Relaxed surfaces of Cu2ZnGeS4 (I-4)

Miller indices refer to the conventional cell with roughly a = 5.4 Å, c = 10.6 Å. A slab's termination, or an adsorbate's site, needn't be the most stable one. Unless it was free, the lattice is the bulk crystal's, which may come from another functional.

A (100) slab with H added as an adsorbate (6 Cu, 3 Ge, 1 H, 12 S and 3 Zn atoms, net moment 1 μB), relaxed in r2SCAN with the first 14 atoms held:
25
Lattice="5.3067 0 0 0 10.5266 0 0 0 22.0982" pbc="T T F"
S 1.578 1.381 5.686
S 3.801 9.134 5.673
Ge 2.691 10.472 6.914
Zn 0.231 1.993 7.273
Cu 5.04 8.425 7.294
Cu 2.685 5.232 8.017
S 4.147 6.693 8.429
S 1.369 9.317 8.423
S 3.848 1.259 8.478
S 1.151 3.865 8.457
Cu 0 0.047 9.799
Cu 2.653 2.736 9.799
Ge 0 5.289 9.799
Zn 2.653 7.998 9.799
S 1.448 1.284 11.068
S 4.028 3.975 11.099
S 1.325 6.551 11.142
S 4.035 9.264 11.157
Cu 2.097 4.579 12.054
Cu 0.495 8.388 12.188
Ge 2.811 0.167 12.535
Zn 0.225 2.684 12.513
H 1.231 3.845 13.191
S 4.037 1.467 13.762
S 1.577 9.357 13.768

A (100) slab with H added as an adsorbate (6 Cu, 3 Ge, 1 H, 12 S and 3 Zn atoms, net moment 1 μB), relaxed in r2SCAN with the first 14 atoms held:
25
Lattice="5.3067 0 0 0 10.5266 0 0 0 22.0982" pbc="T T F"
S 1.578 1.381 5.686
S 3.801 9.134 5.673
Ge 2.691 10.472 6.914
Zn 0.231 1.993 7.273
Cu 5.04 8.425 7.294
Cu 2.685 5.232 8.017
S 4.147 6.693 8.429
S 1.369 9.317 8.423
S 3.848 1.259 8.478
S 1.151 3.865 8.457
Cu 0 0.047 9.799
Cu 2.653 2.736 9.799
Ge 0 5.289 9.799
Zn 2.653 7.998 9.799
S 1.367 1.329 11.094
S 3.976 4.054 11.136
S 1.291 6.612 11.114
S 3.928 9.341 11.163
Cu 3.252 6.04 12.034
Zn 4.883 2.136 12.185
Cu 5.118 7.905 12.473
Ge 2.48 10.477 12.604
H 4.086 6.813 13.114
S 1.191 9.174 13.703
S 3.635 1.346 13.824

A (100) slab with H added as an adsorbate (6 Cu, 3 Ge, 1 H, 12 S and 3 Zn atoms, net moment 1 μB), relaxed in r2SCAN with the first 14 atoms held:
25
Lattice="5.3067 0 0 0 10.5266 0 0 0 22.0982" pbc="T T F"
S 1.578 1.381 5.686
S 3.801 9.134 5.673
Ge 2.691 10.472 6.914
Zn 0.231 1.993 7.273
Cu 5.04 8.425 7.294
Cu 2.685 5.232 8.017
S 4.147 6.693 8.429
S 1.369 9.317 8.423
S 3.848 1.259 8.478
S 1.151 3.865 8.457
Cu 0 0.047 9.799
Cu 2.653 2.736 9.799
Ge 0 5.289 9.799
Zn 2.653 7.998 9.799
S 1.431 1.271 11.2
S 4.046 3.757 11.254
S 1.349 6.804 11.29
S 3.956 9.322 11.254
Cu 2.714 5.289 11.761
Cu 0.286 8.4 12.334
Zn 5.041 2.107 12.392
Ge 2.692 0.043 12.625
S 1.434 9.225 14.019
S 3.888 1.199 14.058
H 0.638 10.265 14.39

A (100) slab with H added as an adsorbate (6 Cu, 3 Ge, 1 H, 12 S and 3 Zn atoms, net moment 1 μB), relaxed in r2SCAN with the first 14 atoms held:
25
Lattice="5.3067 0 0 0 10.5266 0 0 0 22.0982" pbc="T T F"
S 1.578 1.381 5.686
S 3.801 9.134 5.673
Ge 2.691 10.472 6.914
Zn 0.231 1.993 7.273
Cu 5.04 8.425 7.294
Cu 2.685 5.232 8.017
S 4.147 6.693 8.429
S 1.369 9.317 8.423
S 3.848 1.259 8.478
S 1.151 3.865 8.457
Cu 0 0.047 9.799
Cu 2.653 2.736 9.799
Ge 0 5.289 9.799
Zn 2.653 7.998 9.799
S 1.434 1.29 11.103
S 4.019 3.988 11.12
S 1.279 6.584 11.156
S 3.951 9.313 11.156
Cu 0.333 8.334 12.146
Zn 5.011 2.131 12.22
Cu 2.626 5.179 12.378
Ge 2.615 10.498 12.655
H 2.027 5.495 13.709
S 1.461 9.13 13.827
S 3.761 1.387 13.856

A (100) slab (6 Cu, 3 Ge, 12 S and 3 Zn atoms), relaxed in r2SCAN with the first 14 atoms held:
24
Lattice="5.3067 0 0 0 10.5266 0 0 0 22.0982" pbc="T T F"
S 1.578 1.381 5.686
S 3.801 9.134 5.673
Ge 2.691 10.472 6.914
Zn 0.231 1.993 7.273
Cu 5.04 8.425 7.294
Cu 2.685 5.232 8.017
S 4.147 6.693 8.429
S 1.369 9.317 8.423
S 3.848 1.259 8.478
S 1.151 3.865 8.457
Cu 0 0.047 9.799
Cu 2.653 2.736 9.799
Ge 0 5.289 9.799
Zn 2.653 7.998 9.799
S 1.461 1.257 11.119
S 4.158 3.863 11.14
S 1.162 6.69 11.169
S 3.939 9.315 11.175
Cu 2.621 5.227 11.578
Zn 5.078 1.988 12.324
Cu 0.269 8.42 12.302
Ge 2.617 10.469 12.684
S 3.73 1.379 13.912
S 1.503 9.135 13.924

A (100) slab (6 Cu, 3 Ge, 12 S and 3 Zn atoms), relaxed in HSE06+D4 with the first 14 atoms held:
24
Lattice="5.3067 0 0 0 10.5266 0 0 0 22.0982" pbc="T T F"
S 1.578 1.381 5.686
S 3.801 9.134 5.673
Ge 2.691 10.472 6.914
Zn 0.231 1.993 7.273
Cu 5.04 8.425 7.294
Cu 2.685 5.232 8.017
S 4.147 6.693 8.429
S 1.369 9.317 8.423
S 3.848 1.259 8.478
S 1.151 3.865 8.457
Cu 0 0.047 9.799
Cu 2.653 2.736 9.799
Ge 0 5.289 9.799
Zn 2.653 7.998 9.799
S 1.475 1.251 11.12
S 4.182 3.893 11.136
S 1.155 6.678 11.134
S 3.918 9.321 11.169
Cu 2.638 5.25 11.65
Zn 5.099 1.99 12.323
Cu 0.237 8.418 12.314
Ge 2.616 10.471 12.655
S 3.71 1.394 13.88
S 1.52 9.147 13.91

A (100) slab with H added as an adsorbate (6 Cu, 3 Ge, 1 H, 12 S and 3 Zn atoms, net moment 1 μB), relaxed in HSE06+D4 with the first 14 atoms held:
25
Lattice="5.3067 0 0 0 10.5266 0 0 0 22.0982" pbc="T T F"
S 1.578 1.381 5.686
S 3.801 9.134 5.673
Ge 2.691 10.472 6.914
Zn 0.231 1.993 7.273
Cu 5.04 8.425 7.294
Cu 2.685 5.232 8.017
S 4.147 6.693 8.429
S 1.369 9.317 8.423
S 3.848 1.259 8.478
S 1.151 3.865 8.457
Cu 0 0.047 9.799
Cu 2.653 2.736 9.799
Ge 0 5.289 9.799
Zn 2.653 7.998 9.799
S 1.455 1.291 11.081
S 4.063 3.985 11.103
S 1.323 6.538 11.121
S 4.012 9.255 11.175
Cu 2.136 4.607 12.099
Cu 0.476 8.368 12.197
Ge 2.828 0.201 12.473
Zn 0.243 2.701 12.526
H 1.259 3.834 13.228
S 1.527 9.413 13.73
S 4.085 1.401 13.756
